Relaxed point defects in VCr2Si (P42/mmc)

Each is one defect in a periodic cell, named by the atoms that it adds and removes. Nearby atoms may have rearranged, and its site needn't be the most stable one. Unless it was free, the lattice is the bulk crystal's, which may come from another functional.

One V vacancy (Cr36Si18V17, net moment 0.1 μB), relaxed in r2SCAN:
71
Lattice="4.5466 0 -9.0402 0 9.0932 4.5201 9.0932 -4.5466 0" pbc="T T T"
Cr 7.957 -2.267 -6.782
Cr 10.222 -2.276 -6.778
Cr 12.491 -2.255 -6.777
Si 6.814 -0.003 -6.825
Si 11.366 0.009 -6.775
Cr 5.695 2.291 -6.78
Cr 7.962 2.276 -6.79
V 4.543 -0.014 -5.797
V 9.079 -0.003 -5.657
V 4.546 4.553 -5.641
Cr 11.364 -3.407 -4.532
Si 9.091 -2.281 -4.498
Cr 6.823 -1.152 -4.54
Cr 11.362 -1.153 -4.517
Cr 6.817 1.141 -4.549
Cr 11.368 1.139 -4.511
Si 4.544 2.253 -4.541
Si 9.086 2.27 -4.52
Cr 6.821 3.398 -4.519
Cr 11.341 3.403 -4.53
Cr 6.816 5.687 -4.515
Si 4.547 6.828 -4.475
V 4.544 -0.003 -3.449
V 9.091 -0.001 -3.388
V 4.547 4.521 -3.392
V 9.08 4.553 -3.392
Cr 5.699 -2.268 -2.273
Si 2.264 0.002 -2.267
Si 6.811 0.001 -2.28
Cr 3.397 2.266 -2.274
Cr 5.694 2.268 -2.275
Cr 7.945 2.268 -2.258
Cr 10.23 2.276 -2.257
Si 2.269 4.538 -2.258
Si 11.362 4.542 -2.288
Cr 7.945 -2.269 -2.238
Cr 10.243 -2.275 -2.239
Si 6.826 4.537 -2.248
Cr 3.399 6.788 -2.235
Cr 5.69 6.786 -2.239
V 4.546 0.004 -1.153
V 9.087 -0.007 -1.125
V 4.548 4.549 -1.129
V 9.1 4.543 -1.117
Cr 6.798 -3.396 -0.009
Si 4.547 -2.266 -0.011
Si 9.096 -2.277 0.03
Cr 2.302 -1.14 -0.023
Cr 6.821 -1.132 -0.005
Cr 2.3 1.151 -0.021
Cr 6.821 1.152 -0.001
Si 4.556 2.274 -0.014
Si 9.095 2.28 0.016
Cr 2.277 3.41 -0.003
Cr 6.824 3.4 0.012
Cr 2.278 5.698 0.001
Cr 6.822 5.696 0.012
Si 4.548 6.837 -0.008
Cr 2.269 7.945 -0.01
V 4.562 0.01 1.13
V 9.096 0.013 1.131
V 4.552 4.553 1.128
V 9.095 4.55 1.188
Cr 3.4 6.826 2.247
Cr 5.693 2.284 2.256
Cr 7.953 2.274 2.283
Si 2.277 4.556 2.261
Si 6.842 4.553 2.273
Cr 1.148 6.824 2.28
V 4.551 4.554 3.388
V 9.102 4.543 3.535

One Cr vacancy (Cr35Si18V18, net moment 1.5 μB), relaxed in r2SCAN:
71
Lattice="4.5466 0 -9.0402 0 9.0932 4.5201 9.0932 -4.5466 0" pbc="T T T"
V 4.535 -0.024 -7.912
Cr 10.274 -2.273 -6.779
Cr 12.547 -2.273 -6.78
Si 6.809 -0.017 -6.775
Si 11.349 0.004 -6.78
Cr 7.843 2.292 -6.782
V 4.524 4.562 -5.655
V 4.532 -0.025 -5.649
V 9.084 -0.008 -5.646
Cr 11.372 -3.392 -4.516
Si 9.103 -2.274 -4.517
Cr 6.821 -1.168 -4.513
Cr 11.37 -1.156 -4.521
Cr 6.837 1.126 -4.471
Cr 11.357 1.149 -4.519
Si 4.571 2.27 -4.535
Si 9.091 2.274 -4.516
Cr 6.837 3.397 -4.496
Cr 11.359 3.398 -4.519
Cr 6.822 5.704 -4.523
Si 4.537 6.818 -4.522
Cr 6.818 7.936 -4.523
V 4.551 0.003 -3.394
V 9.093 0.003 -3.383
V 4.547 4.535 -3.396
V 9.101 4.554 -3.39
Cr 5.696 -2.267 -2.263
Cr 7.945 -2.279 -2.254
Cr 10.242 -2.275 -2.269
Si 2.272 -0.001 -2.281
Si 11.368 -0.005 -2.272
Cr 3.399 2.269 -2.287
Cr 10.244 2.271 -2.258
Si 11.367 4.547 -2.261
Cr 3.394 6.816 -2.258
Cr 5.695 6.802 -2.259
Cr 7.942 6.822 -2.256
Si 6.823 -0.006 -2.241
Cr 5.7 2.271 -2.248
Cr 7.944 2.27 -2.245
Si 6.826 4.543 -2.249
V 4.547 -0.002 -1.138
V 9.098 -0.009 -1.125
V 9.098 4.548 -1.128
V 4.548 4.552 -1.135
Cr 6.819 -3.396 -0.013
Si 4.557 -2.27 0.004
Si 9.111 -2.277 0.011
Cr 6.823 -1.15 -0.004
Cr 2.286 1.132 -0.049
Cr 6.813 1.155 0.005
Si 4.542 2.272 -0.012
Si 9.086 2.278 0
Cr 2.288 3.397 -0.028
Cr 6.809 3.397 0.003
Cr 2.269 5.717 -0.01
Cr 6.821 5.694 0.008
Si 4.548 6.818 0.001
Cr 2.274 7.941 -0.008
V 4.536 0.001 1.128
V 9.068 0.022 1.13
V 9.088 4.549 1.132
V 4.54 4.556 1.128
Cr 5.639 2.278 2.257
Cr 7.933 2.276 2.257
Si 6.81 4.543 2.259
Si 2.253 4.586 2.253
Cr 1.139 6.84 2.256
Cr 3.4 6.824 2.258
V 9.087 4.548 3.39
V 4.538 4.567 3.387

One Si vacancy (Cr36Si17V18), relaxed in r2SCAN:
71
Lattice="4.5466 0 -9.0402 0 9.0932 4.5201 9.0932 -4.5466 0" pbc="T T T"
V 9.094 0.002 -7.908
V 4.547 0.076 -7.929
Cr 7.956 -2.273 -6.778
Cr 10.244 -2.275 -6.767
Cr 12.503 -2.271 -6.82
Si 6.821 0.003 -6.782
Si 11.364 -0.001 -6.778
Cr 5.68 2.275 -6.821
Cr 7.938 2.275 -6.776
V 4.547 -0.007 -5.669
V 4.546 4.568 -5.662
V 9.091 -0.01 -5.644
V 9.089 4.546 -5.65
Si 4.548 2.278 -4.555
Cr 11.367 -3.397 -4.52
Si 9.092 -2.278 -4.485
Cr 6.819 -1.152 -4.525
Cr 11.366 -1.15 -4.521
Cr 6.821 1.152 -4.516
Cr 11.372 1.155 -4.519
Si 9.096 2.271 -4.521
Cr 6.823 3.399 -4.517
Cr 11.358 3.412 -4.52
Cr 6.816 5.707 -4.522
Si 4.545 6.868 -4.52
V 4.549 0.01 -3.396
V 9.093 0.007 -3.371
V 9.09 4.543 -3.384
V 4.548 4.551 -3.401
Cr 5.702 -2.275 -2.265
Si 2.276 0.001 -2.262
Si 6.819 -0.003 -2.258
Cr 3.395 2.275 -2.273
Cr 5.684 2.273 -2.262
Cr 7.943 2.269 -2.257
Cr 10.239 2.272 -2.259
Si 2.274 4.545 -2.261
Si 6.82 4.547 -2.26
Si 11.366 4.549 -2.259
Cr 3.401 6.821 -2.261
Cr 5.697 6.824 -2.264
Cr 7.96 -2.275 -2.219
Cr 10.23 -2.275 -2.221
V 9.093 -0.076 -1.111
V 4.546 -0.002 -1.133
V 9.092 4.542 -1.119
V 4.549 4.55 -1.136
Cr 6.829 -3.384 0.002
Si 4.562 -2.274 0.003
Cr 6.829 -1.164 0.002
Cr 2.284 -1.137 -0.002
Cr 6.809 1.137 0.002
Cr 2.265 1.164 -0.002
Si 9.095 2.225 -0.001
Si 4.531 2.274 -0.003
Cr 2.264 3.384 -0.002
Cr 6.824 3.386 0.002
Cr 2.282 5.682 -0.001
Cr 6.817 5.695 -0.003
Si 4.544 6.823 0.001
Cr 2.267 7.938 -0.001
V 9.092 -0.069 1.117
V 4.551 4.547 1.13
V 9.094 4.525 1.142
Cr 5.686 2.274 2.255
Cr 7.946 2.272 2.259
Si 2.273 4.546 2.258
Si 6.82 4.547 2.262
Cr 1.147 6.821 2.262
Cr 3.407 6.819 2.265
V 9.094 4.616 3.404
